Relaxed structures from a DFT study of W substituting for Al at the Σ3 (112)[1-10] symmetric tilt grain boundary in CsCl-type IrAl

They can include metastable forms and reference structures, such as a clean host or a free molecule. Learned potentials proposed many of the starting structures, and made any amorphous part.

A periodic cell (Al79Ir80W), relaxed in r2SCAN with the first 24 atoms held:
160
Lattice="8.4672 5.1851 0 -8.4672 5.1851 0 0 0 24.7844" pbc="T T T"
Ir -2.117 1.778 0
Ir 2.117 1.778 0
Al -6.35 4.373 0
Al -2.117 4.373 0
Al 2.117 4.373 0
Al 6.35 4.373 0
Ir -2.117 6.963 0
Ir 2.117 6.963 0
Al 0 0.901 1.334
Al -4.234 6.087 1.334
Al 0 6.087 1.334
Al 4.234 6.087 1.334
Ir -4.233 3.48 1.367
Ir 0 3.48 1.367
Ir 4.233 3.48 1.367
Ir 0 8.665 1.367
Al 0 0.901 23.45
Ir -4.233 3.48 23.418
Ir 0 3.48 23.418
Ir 4.233 3.48 23.418
Al -4.234 6.087 23.45
Al 0 6.087 23.45
Al 4.234 6.087 23.45
Ir 0 8.665 23.418
Al -2.116 2.607 2.487
Al 2.116 2.608 2.49
Ir -6.351 5.208 2.52
Ir -2.117 5.208 2.516
Ir 2.117 5.207 2.52
Ir 6.35 5.212 2.514
Al -2.117 7.796 2.488
Al 2.118 7.793 2.49
Al -4.236 4.342 3.736
Al 0.002 4.342 3.736
Al 4.233 4.345 3.74
Al 0 9.53 3.74
Ir 0 1.747 3.773
Ir -4.236 6.932 3.769
Ir 0.003 6.932 3.769
Ir 4.234 6.932 3.773
Al -2.116 6.071 4.943
Ir -2.117 3.476 4.962
Ir 2.117 3.475 4.971
Al -6.354 6.066 4.959
Al 2.121 6.066 4.96
Al 6.351 6.067 4.962
Ir -2.116 8.678 4.952
Ir 2.117 8.66 4.971
Ir 0.003 0.02 6.191
Al -4.231 2.609 6.191
Al -0.002 2.609 6.191
Al 4.232 2.618 6.182
Ir -4.239 5.201 6.176
Ir 0.007 5.201 6.176
Ir 4.232 5.204 6.192
Al 0.003 7.803 6.182
Ir -2.116 6.953 7.343
Ir -2.115 1.744 7.411
Ir 2.113 1.747 7.41
Al -6.343 4.342 7.422
Al -2.116 4.337 7.376
Al 2.112 4.342 7.422
Al 6.351 4.345 7.414
Ir 2.123 6.932 7.41
Al 0.003 0.877 8.648
Ir -4.223 3.475 8.608
Ir -0.007 3.474 8.608
Ir 4.219 3.475 8.609
Al -4.239 6.068 8.603
Al 0.008 6.069 8.603
Al 4.234 6.062 8.648
Ir 0.018 8.661 8.609
Ir -2.115 5.253 9.745
Al -2.116 7.823 9.832
Al -2.116 2.639 9.923
Al 2.11 2.599 9.907
Ir -6.336 5.193 9.871
Ir 2.106 5.193 9.871
Ir 6.352 5.19 9.864
Al 2.126 7.785 9.906
Ir -0.016 1.717 11.025
Ir -4.158 6.868 11
Ir -0.074 6.869 10.999
Ir 4.25 6.902 11.025
Al -4.198 4.278 11.057
Al -0.032 4.278 11.056
Al 4.219 4.285 11.056
Al 0.017 9.469 11.055
W -2.113 5.827 12.341
Ir 2.07 3.416 12.387
Al 6.352 5.933 12.399
Al -6.346 6.005 12.4
Al 2.116 6.005 12.4
Ir -2.12 8.551 12.38
Ir 2.16 8.602 12.385
Ir -2.119 3.316 12.594
Al -4.255 4.23 13.744
Al 0.021 4.229 13.744
Al 4.216 4.238 13.732
Al 0.02 9.424 13.732
Ir 0.003 1.64 13.778
Ir -4.159 6.83 13.765
Ir -0.072 6.831 13.767
Ir 4.233 6.825 13.778
Al 2.119 2.55 14.878
Ir -6.336 5.143 14.932
Ir 2.105 5.143 14.931
Ir 6.352 5.118 14.933
Al -2.116 7.75 14.924
Al 2.117 7.736 14.878
Al -2.116 2.518 14.963
Ir -2.116 5.133 14.971
Al 0.006 0.82 16.151
Ir -4.232 3.419 16.192
Ir 0.001 3.42 16.192
Ir 4.224 3.419 16.175
Al -4.235 6.008 16.162
Al 0.004 6.009 16.162
Al 4.23 6.005 16.151
Ir 0.013 8.605 16.175
Ir -2.116 1.689 17.395
Ir 2.119 1.702 17.38
Al -6.347 4.298 17.369
Al -2.116 4.284 17.398
Al 2.116 4.298 17.369
Al 6.351 4.289 17.369
Ir -2.116 6.882 17.39
Ir 2.118 6.886 17.38
Al 0.003 2.569 18.602
Ir -4.235 5.164 18.606
Ir 0.002 5.165 18.605
Ir 4.233 5.161 18.597
Al -4.234 7.757 18.597
Al 0.002 7.757 18.597
Al 4.232 7.755 18.602
Ir 0.001 10.346 18.598
Ir -2.117 3.443 19.823
Ir 2.117 3.445 19.816
Al -6.351 6.035 19.826
Al -2.117 6.034 19.832
Al 2.118 6.035 19.826
Al 6.351 6.03 19.833
Ir -2.117 8.63 19.815
Ir 2.117 8.63 19.815
Ir 0 1.723 21.014
Al -4.235 4.321 21.047
Al 0.001 4.321 21.047
Al 4.233 4.32 21.044
Ir -4.234 6.91 21.013
Ir 0 6.91 21.013
Ir 4.233 6.908 21.013
Al 0 9.505 21.044
Al -2.117 2.594 22.298
Al 2.117 2.595 22.295
Ir -6.35 5.195 22.265
Ir -2.117 5.196 22.267
Ir 2.117 5.196 22.265
Ir 6.35 5.194 22.266
Al -2.117 7.78 22.296
Al 2.117 7.78 22.296

A periodic cell (Al79Ir80W), relaxed in r2SCAN with the first 24 atoms held:
160
Lattice="8.4672 5.1851 0 -8.4672 5.1851 0 0 0 24.7844" pbc="T T T"
Ir -2.117 1.778 0
Ir 2.117 1.778 0
Al -6.35 4.373 0
Al -2.117 4.373 0
Al 2.117 4.373 0
Al 6.35 4.373 0
Ir -2.117 6.963 0
Ir 2.117 6.963 0
Al 0 0.901 1.334
Al -4.234 6.087 1.334
Al 0 6.087 1.334
Al 4.234 6.087 1.334
Ir -4.233 3.48 1.367
Ir 0 3.48 1.367
Ir 4.233 3.48 1.367
Ir 0 8.665 1.367
Al 0 0.901 23.45
Ir -4.233 3.48 23.418
Ir 0 3.48 23.418
Ir 4.233 3.48 23.418
Al -4.234 6.087 23.45
Al 0 6.087 23.45
Al 4.234 6.087 23.45
Ir 0 8.665 23.418
Al -2.117 2.606 2.491
Al 2.117 2.605 2.49
Ir -6.35 5.206 2.52
Ir -2.117 5.207 2.519
Ir 2.116 5.206 2.52
Ir 6.35 5.206 2.52
Al -2.117 7.791 2.49
Al 2.117 7.79 2.49
Al -4.234 4.339 3.74
Al -0.001 4.339 3.74
Al 4.233 4.339 3.739
Al 0 9.524 3.74
Ir 0 1.742 3.774
Ir -4.234 6.929 3.775
Ir -0.001 6.928 3.774
Ir 4.233 6.927 3.775
Ir -2.118 3.472 4.969
Ir 2.116 3.471 4.971
Al -6.349 6.06 4.959
Al -2.119 6.06 4.959
Al 2.116 6.06 4.959
Al 6.351 6.061 4.959
Ir -2.117 8.656 4.971
Ir 2.117 8.657 4.969
Ir 0.003 0.013 6.187
Al -4.233 2.606 6.19
Al 0.001 2.607 6.187
Al 4.234 2.607 6.196
Ir -4.234 5.196 6.189
Ir -0.004 5.198 6.187
Ir 4.234 5.194 6.187
Al -0.001 7.792 6.188
Ir -2.109 1.742 7.402
Ir 2.122 1.74 7.409
Al -6.348 4.332 7.418
Al -2.119 4.333 7.418
Al 2.114 4.336 7.412
Al 6.354 4.336 7.412
Ir -2.12 6.925 7.41
Ir 2.111 6.926 7.402
Al 0.017 0.873 8.632
Ir -4.233 3.467 8.61
Ir 0 3.468 8.603
Ir 4.234 3.49 8.633
Al -4.233 6.051 8.631
Al -0.014 6.058 8.633
Al 4.235 6.061 8.611
Ir 0.001 8.652 8.604
Ir 6.374 5.189 9.85
Al -2.109 2.6 9.888
Al 2.106 2.587 9.883
Ir -6.345 5.17 9.861
Ir -2.121 5.174 9.862
Ir 2.097 5.187 9.851
Al -2.106 7.774 9.888
Al 2.111 7.783 9.889
Ir 0.003 1.718 11.015
Ir -4.238 6.895 10.997
Ir -0.002 6.901 11.016
Ir 4.236 6.875 10.984
Al -4.233 4.287 11.065
Al -0.022 4.297 11.058
Al 0.022 9.482 11.058
W 4.237 4.313 11.205
Ir -2.122 3.411 12.387
Ir 2.054 3.397 12.389
Al -6.34 5.987 12.404
Al -2.124 5.99 12.404
Al 2.079 6.002 12.418
Al 6.393 6.003 12.418
Ir -2.049 8.585 12.399
Ir 2.118 8.594 12.388
Al -4.232 4.255 13.731
Al -0.013 4.262 13.736
Al 0.017 9.448 13.737
Ir 0 1.684 13.775
Al 4.235 4.248 13.812
Ir 4.236 6.847 13.761
Ir -4.231 6.859 13.789
Ir 0.006 6.868 13.776
Al -2.116 2.558 14.89
Al 2.117 2.558 14.89
Ir -6.348 5.138 14.928
Ir -2.113 5.138 14.929
Ir 2.108 5.142 14.939
Ir 6.363 5.143 14.94
Al -2.112 7.743 14.892
Al 2.121 7.743 14.89
Al -4.231 6.015 16.147
Al 4.236 6.016 16.148
Al 0.006 0.835 16.15
Ir -4.232 3.422 16.171
Ir 0.003 3.428 16.182
Ir 4.235 3.43 16.193
Al -0.001 6.019 16.15
Ir 0.002 8.614 16.182
Ir -2.116 1.71 17.382
Ir 2.12 1.706 17.379
Al -6.349 4.302 17.365
Al -2.114 4.301 17.365
Al 2.116 4.303 17.372
Al 6.353 4.303 17.372
Ir -2.117 6.891 17.38
Ir 2.119 6.895 17.381
Al 0.001 2.579 18.595
Ir -4.232 5.167 18.593
Ir 0.001 5.171 18.597
Ir 4.234 5.171 18.6
Al -4.233 7.762 18.601
Al 0.002 7.764 18.595
Al 4.235 7.763 18.595
Ir 0.001 10.356 18.597
Ir 2.117 3.45 19.816
Ir -2.117 3.453 19.816
Al -6.35 6.039 19.823
Al -2.116 6.039 19.824
Al 2.117 6.04 19.824
Al 6.351 6.041 19.824
Ir -2.116 8.635 19.816
Ir 2.118 8.637 19.815
Ir 0 1.728 21.011
Al -4.233 4.324 21.042
Al 0 4.325 21.043
Al 4.233 4.325 21.043
Ir -4.233 6.912 21.011
Ir 0.001 6.913 21.011
Ir 4.234 6.914 21.012
Al 0.001 9.51 21.043
Al -2.116 2.598 22.294
Al 2.116 2.598 22.294
Ir -6.35 5.198 22.265
Ir -2.117 5.199 22.266
Ir 2.117 5.198 22.265
Ir 6.35 5.198 22.265
Al -2.116 7.782 22.294
Al 2.117 7.782 22.294

A periodic cell (Al79Ir80W), relaxed in r2SCAN with the first 24 atoms held:
160
Lattice="8.4672 5.1851 0 -8.4672 5.1851 0 0 0 24.7844" pbc="T T T"
Ir -2.117 1.778 0
Ir 2.117 1.778 0
Al -6.35 4.373 0
Al -2.117 4.373 0
Al 2.117 4.373 0
Al 6.35 4.373 0
Ir -2.117 6.963 0
Ir 2.117 6.963 0
Al 0 0.901 1.334
Al -4.234 6.087 1.334
Al 0 6.087 1.334
Al 4.234 6.087 1.334
Ir -4.233 3.48 1.367
Ir 0 3.48 1.367
Ir 4.233 3.48 1.367
Ir 0 8.665 1.367
Al 0 0.901 23.45
Ir -4.233 3.48 23.418
Ir 0 3.48 23.418
Ir 4.233 3.48 23.418
Al -4.234 6.087 23.45
Al 0 6.087 23.45
Al 4.234 6.087 23.45
Ir 0 8.665 23.418
Al -2.116 2.602 2.489
Al 2.116 2.603 2.489
Ir -6.351 5.204 2.52
Ir -2.117 5.203 2.52
Ir 2.116 5.204 2.52
Ir 6.35 5.204 2.52
Al -2.117 7.788 2.488
Al 2.117 7.788 2.489
Al -4.234 4.333 3.738
Al 0 4.333 3.738
Al 4.233 4.334 3.741
Al 0 9.519 3.741
Ir -0.001 1.736 3.775
Ir -4.234 6.923 3.774
Ir 0 6.923 3.774
Ir 4.234 6.921 3.775
Ir -2.117 3.461 4.969
Ir 2.114 3.464 4.97
Al -6.351 6.053 4.959
Al -2.117 6.051 4.954
Al 2.117 6.053 4.959
Al 6.35 6.051 4.961
Ir -2.117 8.648 4.972
Ir 2.118 8.649 4.97
Ir 0.002 0.002 6.193
Al -4.231 2.594 6.189
Al -0.003 2.595 6.189
Al 4.231 2.596 6.186
Ir -4.232 5.186 6.186
Ir -0.002 5.187 6.187
Ir 4.232 5.186 6.194
Al 0.002 7.781 6.187
Ir -2.116 1.728 7.413
Ir 2.113 1.732 7.407
Al -6.338 4.328 7.415
Al -2.116 4.316 7.412
Al 2.107 4.327 7.415
Al 6.351 4.326 7.41
Ir -2.117 6.91 7.424
Ir 2.122 6.917 7.408
Al 0.007 0.858 8.639
Ir -4.225 3.449 8.611
Ir -0.007 3.45 8.612
Ir 4.22 3.452 8.611
Al -4.254 6.021 8.618
Al 0.021 6.021 8.621
Al 4.23 6.042 8.64
Ir 0.016 8.639 8.61
Al -2.116 2.579 9.903
Al 2.093 2.583 9.896
Ir -2.119 5.146 9.88
Ir -6.359 5.159 9.868
Ir 2.127 5.159 9.869
Ir 6.354 5.162 9.867
Al 2.144 7.768 9.896
W -2.115 7.762 9.987
Ir -0.01 1.701 11.02
Ir -4.263 6.872 10.982
Ir 0.033 6.88 10.984
Ir 4.246 6.884 11.019
Al -4.247 4.269 11.076
Al 0.015 4.274 11.075
Al 4.207 4.296 11.09
Al 0.03 9.484 11.089
Ir -2.117 3.416 12.402
Ir 2.112 3.411 12.405
Al -6.362 5.991 12.417
Al -2.116 6.002 12.438
Al 2.132 5.992 12.416
Al 6.352 6.022 12.426
Ir 2.12 8.596 12.408
Ir -2.116 8.658 12.456
Al -4.237 4.278 13.741
Al 0.006 4.276 13.741
Ir 0.001 1.699 13.777
Al 4.236 4.28 13.755
Ir -4.232 6.882 13.769
Ir 0.002 6.882 13.769
Ir 4.237 6.884 13.777
Al 0 9.466 13.755
Al -2.115 2.58 14.902
Al 2.119 2.576 14.897
Ir -6.352 5.159 14.928
Ir -2.114 5.161 14.929
Ir 2.122 5.159 14.929
Ir 6.351 5.166 14.95
Al -2.115 7.761 14.907
Al 2.118 7.761 14.898
Al -4.232 6.036 16.145
Al 0.003 6.035 16.145
Al 0.001 0.852 16.153
Ir -4.233 3.448 16.182
Ir 0.003 3.448 16.183
Ir 4.236 3.445 16.187
Al 4.236 6.037 16.153
Ir 0.002 8.63 16.187
Ir -2.116 1.724 17.386
Ir 2.118 1.719 17.379
Al -6.349 4.316 17.369
Al -2.115 4.316 17.37
Al 2.118 4.315 17.369
Al 6.352 4.317 17.374
Ir -2.115 6.903 17.38
Ir 2.119 6.904 17.379
Al 0.001 2.59 18.597
Ir -4.233 5.182 18.597
Ir 0.002 5.182 18.597
Ir 4.234 5.182 18.6
Al -4.233 7.773 18.598
Al 0.001 7.773 18.598
Al 4.234 7.775 18.597
Ir 0.001 10.367 18.6
Ir -2.117 3.46 19.817
Ir 2.117 3.458 19.814
Al -6.35 6.047 19.825
Al -2.116 6.047 19.826
Al 2.117 6.047 19.825
Al 6.351 6.048 19.826
Ir -2.117 8.644 19.815
Ir 2.117 8.643 19.814
Ir 0 1.734 21.012
Al -4.234 4.331 21.043
Al 0 4.331 21.043
Al 4.233 4.33 21.044
Ir -4.234 6.919 21.012
Ir 0 6.919 21.012
Ir 4.233 6.92 21.013
Al 0 9.515 21.044
Al -2.116 2.601 22.294
Al 2.117 2.6 22.294
Ir -6.35 5.201 22.264
Ir -2.117 5.202 22.266
Ir 2.117 5.201 22.265
Ir 6.35 5.201 22.265
Al -2.117 7.786 22.295
Al 2.117 7.786 22.294

A slab (Al79Ir80W), relaxed in r2SCAN with the first 24 atoms held:
160
Lattice="8.4672 5.1851 0 -8.4672 5.1851 0 0 0 36.31" pbc="T T F"
Al -0.002 0.932 17.431
Ir -4.236 3.514 17.407
Ir -0.002 3.514 17.407
Ir 4.231 3.514 17.407
Al -4.236 6.117 17.431
Al -0.002 6.117 17.431
Al 4.231 6.117 17.431
Ir -0.002 8.699 17.407
Ir -2.119 1.817 18.763
Ir 2.114 1.817 18.763
Al -6.353 4.407 18.77
Al -2.119 4.407 18.77
Al 2.114 4.407 18.77
Al 6.348 4.407 18.77
Ir -2.119 7.002 18.763
Ir 2.114 7.002 18.763
Al -0.002 0.924 20.101
Ir -4.236 3.503 20.126
Ir -0.002 3.503 20.126
Ir 4.231 3.503 20.126
Al -4.236 6.109 20.101
Al -0.002 6.109 20.101
Al 4.231 6.109 20.101
Ir -0.002 8.688 20.126
Al -6.35 5.967 6.5
Al -2.116 5.967 6.5
Al 2.117 5.967 6.5
Al 6.351 5.967 6.5
Ir -2.118 3.371 6.652
Ir 2.115 3.37 6.652
Ir -2.118 8.556 6.652
Ir 2.115 8.556 6.652
Al -4.236 4.3 7.506
Al -0.003 4.3 7.506
Al 4.231 4.3 7.506
Al -0.003 9.485 7.505
Ir 0 1.659 7.676
Ir -4.234 6.844 7.676
Ir 0 6.844 7.676
Ir 4.233 6.844 7.676
Al -2.12 2.576 8.923
Al 2.114 2.576 8.923
Al -2.12 7.761 8.923
Al 2.114 7.761 8.923
Ir -6.354 5.172 8.963
Ir -2.121 5.172 8.963
Ir 2.113 5.172 8.963
Ir 6.346 5.172 8.963
Al -0.004 0.877 10.071
Al -4.237 6.062 10.071
Al -0.004 6.062 10.071
Al 4.23 6.062 10.071
Ir -4.238 3.476 10.155
Ir -0.004 3.475 10.155
Ir 4.229 3.475 10.155
Ir -0.004 8.661 10.155
Al -6.354 4.334 11.349
Al -2.12 4.334 11.349
Al 2.113 4.334 11.349
Al 6.347 4.334 11.349
Ir -2.121 1.739 11.372
Ir 2.112 1.739 11.372
Ir -2.121 6.924 11.372
Ir 2.112 6.924 11.372
Ir -0.004 0.032 12.587
Al -4.237 2.62 12.553
Al -0.003 2.62 12.553
Al 4.23 2.621 12.553
Ir -4.238 5.217 12.587
Ir -0.004 5.217 12.587
Ir 4.229 5.217 12.587
Al -0.003 7.806 12.553
Ir -2.12 3.488 13.798
Ir 2.113 3.488 13.798
Al -6.354 6.078 13.803
Al -2.12 6.078 13.803
Al 2.113 6.078 13.803
Al 6.347 6.078 13.803
Ir -2.12 8.673 13.798
Ir 2.113 8.673 13.798
Ir -0.003 1.771 14.999
Al -4.237 4.363 15.018
Al -0.003 4.363 15.018
Al 4.23 4.364 15.018
Ir -4.237 6.956 14.999
Ir -0.003 6.956 14.999
Ir 4.23 6.956 14.999
Al -0.003 9.549 15.018
Ir -6.353 5.232 16.248
Ir -2.12 5.232 16.249
Ir 2.114 5.232 16.248
Ir 6.348 5.231 16.248
Al -2.119 2.633 16.272
Al 2.114 2.634 16.271
Al -2.119 7.819 16.272
Al 2.114 7.819 16.271
Al -2.119 2.627 21.268
Al 2.114 2.627 21.267
Ir -6.353 5.228 21.28
Ir -2.119 5.228 21.28
Ir 2.114 5.228 21.28
Ir 6.348 5.227 21.282
Al -2.119 7.812 21.267
Al 2.115 7.812 21.267
Ir -0.004 1.754 22.534
Al -4.235 4.349 22.51
Al -0.005 4.349 22.51
Al 4.231 4.35 22.511
Ir -4.236 6.94 22.534
Ir -0.003 6.94 22.534
Ir 4.232 6.939 22.534
Al -0.004 9.536 22.511
Ir -2.12 3.486 23.727
Ir 2.11 3.489 23.721
Al -6.353 6.072 23.745
Al -2.12 6.073 23.749
Al 2.113 6.072 23.745
Ir -2.121 8.667 23.729
Ir 2.116 8.673 23.721
Al 6.347 6.072 23.754
Ir 0.001 0.001 24.942
Ir -4.228 5.191 24.945
Ir -0.013 5.191 24.946
Ir 4.225 5.186 24.943
Al -4.232 2.597 24.964
Al -0.008 2.597 24.964
Al 4.232 2.6 24.964
Al -0.005 7.785 24.963
Ir -2.121 1.739 26.177
Ir 2.111 1.747 26.152
Al -6.332 4.337 26.226
Al -2.12 4.333 26.242
Al 2.092 4.337 26.226
Al 6.347 4.338 26.232
Ir 2.115 6.932 26.153
Ir -2.121 6.952 26.217
Ir -4.227 3.429 27.35
Ir -0.014 3.427 27.349
Ir 4.192 3.438 27.344
Ir 0.033 8.623 27.342
Al 0.004 0.833 27.383
Al -4.237 6.007 27.391
Al -0.002 6.008 27.391
Al 4.222 6.018 27.383
Ir -6.33 5.11 28.629
Ir 2.091 5.109 28.629
Ir 6.346 5.054 28.648
Ir -2.117 5.055 28.672
Al -2.12 2.545 28.848
Al 2.088 2.568 28.798
Al 2.138 7.752 28.793
W -2.119 7.745 28.884
Ir 0 1.606 29.656
Ir -4.241 6.832 29.674
Ir 0.003 6.832 29.676
Ir 4.227 6.792 29.655
Al -4.243 4.209 29.817
Al 0.005 4.209 29.817
Al 4.181 4.227 29.858
Al 0.044 9.412 29.856

A slab (Al79Ir80W), relaxed in r2SCAN with the first 24 atoms held:
160
Lattice="8.4672 5.1851 0 -8.4672 5.1851 0 0 0 36.31" pbc="T T F"
Al -0.002 0.932 17.431
Ir -4.236 3.514 17.407
Ir -0.002 3.514 17.407
Ir 4.231 3.514 17.407
Al -4.236 6.117 17.431
Al -0.002 6.117 17.431
Al 4.231 6.117 17.431
Ir -0.002 8.699 17.407
Ir -2.119 1.817 18.763
Ir 2.114 1.817 18.763
Al -6.353 4.407 18.77
Al -2.119 4.407 18.77
Al 2.114 4.407 18.77
Al 6.348 4.407 18.77
Ir -2.119 7.002 18.763
Ir 2.114 7.002 18.763
Al -0.002 0.924 20.101
Ir -4.236 3.503 20.126
Ir -0.002 3.503 20.126
Ir 4.231 3.503 20.126
Al -4.236 6.109 20.101
Al -0.002 6.109 20.101
Al 4.231 6.109 20.101
Ir -0.002 8.688 20.126
Al -2.118 5.899 6.418
Al -6.412 5.891 6.458
Al 2.178 5.891 6.459
Al 6.347 5.982 6.475
Ir -2.119 8.507 6.502
Ir 2.138 3.3 6.644
Ir -2.12 3.36 6.632
Ir 2.094 8.485 6.645
Al 0.016 4.248 7.449
Al 4.24 4.291 7.418
Al -0.01 9.474 7.419
Al -4.254 4.25 7.454
Ir -0.011 1.623 7.671
Ir -4.274 6.771 7.668
Ir 0.037 6.768 7.666
Ir 4.24 6.811 7.672
W -2.117 7.75 8.73
Al -2.118 2.566 8.912
Al 2.099 2.558 8.926
Ir -2.121 5.152 8.944
Al 2.127 7.742 8.926
Ir -6.364 5.145 8.956
Ir 2.124 5.145 8.956
Ir 6.346 5.166 8.96
Al 0.002 0.873 10.074
Ir -4.23 3.466 10.146
Ir -0.011 3.468 10.147
Ir 4.248 3.468 10.132
Al -4.251 6.04 10.081
Al 0.012 6.04 10.08
Al 4.225 6.057 10.075
Ir -0.023 8.654 10.135
Al -6.346 4.33 11.35
Al 2.108 4.329 11.349
Ir -2.12 1.738 11.373
Ir 2.116 1.737 11.366
Al -2.12 4.326 11.353
Al 6.347 4.333 11.36
Ir -2.12 6.917 11.358
Ir 2.11 6.922 11.366
Al 4.232 2.619 12.549
Ir 0.003 0.028 12.581
Al -4.234 2.619 12.552
Al -0.005 2.619 12.552
Ir -4.235 5.214 12.586
Ir -0.005 5.215 12.587
Ir 4.225 5.213 12.581
Al -0.004 7.804 12.551
Ir -2.12 3.487 13.802
Ir 2.113 3.485 13.795
Al -6.352 6.076 13.804
Al -2.12 6.075 13.806
Al 2.113 6.075 13.804
Al 6.348 6.076 13.803
Ir -2.12 8.67 13.795
Ir 2.115 8.67 13.795
Ir -0.003 1.77 14.997
Al -4.236 4.362 15.02
Al -0.003 4.362 15.02
Al 4.23 4.363 15.017
Ir -4.237 6.956 14.997
Ir -0.003 6.957 14.998
Ir 4.231 6.955 14.997
Al -0.002 9.548 15.017
Ir -6.353 5.231 16.247
Ir -2.119 5.233 16.25
Ir 2.114 5.231 16.247
Ir 6.348 5.231 16.246
Al -2.119 2.633 16.274
Al 2.114 2.633 16.273
Al -2.119 7.818 16.274
Al 2.115 7.818 16.273
Al -2.119 2.627 21.269
Al 2.114 2.627 21.269
Ir -6.353 5.228 21.278
Ir -2.119 5.228 21.278
Ir 2.114 5.228 21.278
Ir 6.348 5.228 21.278
Al -2.119 7.812 21.268
Al 2.114 7.812 21.269
Ir -0.003 1.754 22.534
Al -4.237 4.35 22.512
Al -0.003 4.35 22.512
Al 4.23 4.35 22.512
Ir -4.237 6.939 22.534
Ir -0.003 6.939 22.534
Ir 4.23 6.939 22.534
Al -0.003 9.536 22.512
Ir -2.121 3.487 23.723
Ir 2.113 3.487 23.723
Al -6.353 6.07 23.748
Al -2.12 6.07 23.748
Al 2.114 6.07 23.748
Al 6.347 6.07 23.748
Ir -2.121 8.672 23.723
Ir 2.112 8.672 23.723
Ir -0.004 0.002 24.944
Ir -4.238 5.187 24.944
Ir -0.004 5.187 24.944
Ir 4.229 5.187 24.944
Al -4.237 2.6 24.966
Al -0.003 2.6 24.966
Al 4.23 2.6 24.966
Al -0.003 7.785 24.966
Ir -2.121 1.741 26.157
Ir 2.113 1.741 26.157
Al -6.354 4.329 26.24
Al -2.12 4.329 26.24
Al 2.114 4.329 26.24
Al 6.347 4.329 26.24
Ir -2.121 6.926 26.157
Ir 2.113 6.926 26.157
Al -0.003 0.839 27.387
Ir -4.237 3.436 27.35
Ir -0.004 3.436 27.35
Ir 4.23 3.436 27.35
Al -4.236 6.024 27.388
Al -0.003 6.024 27.387
Al 4.231 6.024 27.387
Ir -0.004 8.621 27.35
Ir -6.35 5.107 28.638
Ir -2.116 5.107 28.638
Ir 2.117 5.107 28.638
Ir 6.351 5.107 28.638
Al -2.119 2.563 28.803
Al 2.115 2.563 28.803
Al -2.119 7.748 28.803
Al 2.115 7.749 28.803
Ir 0 1.634 29.659
Ir -4.234 6.819 29.659
Ir 0 6.819 29.659
Ir 4.233 6.819 29.659
Al -4.233 4.229 29.812
Al 0.001 4.229 29.812
Al 4.235 4.229 29.812
Al 0.001 9.415 29.812
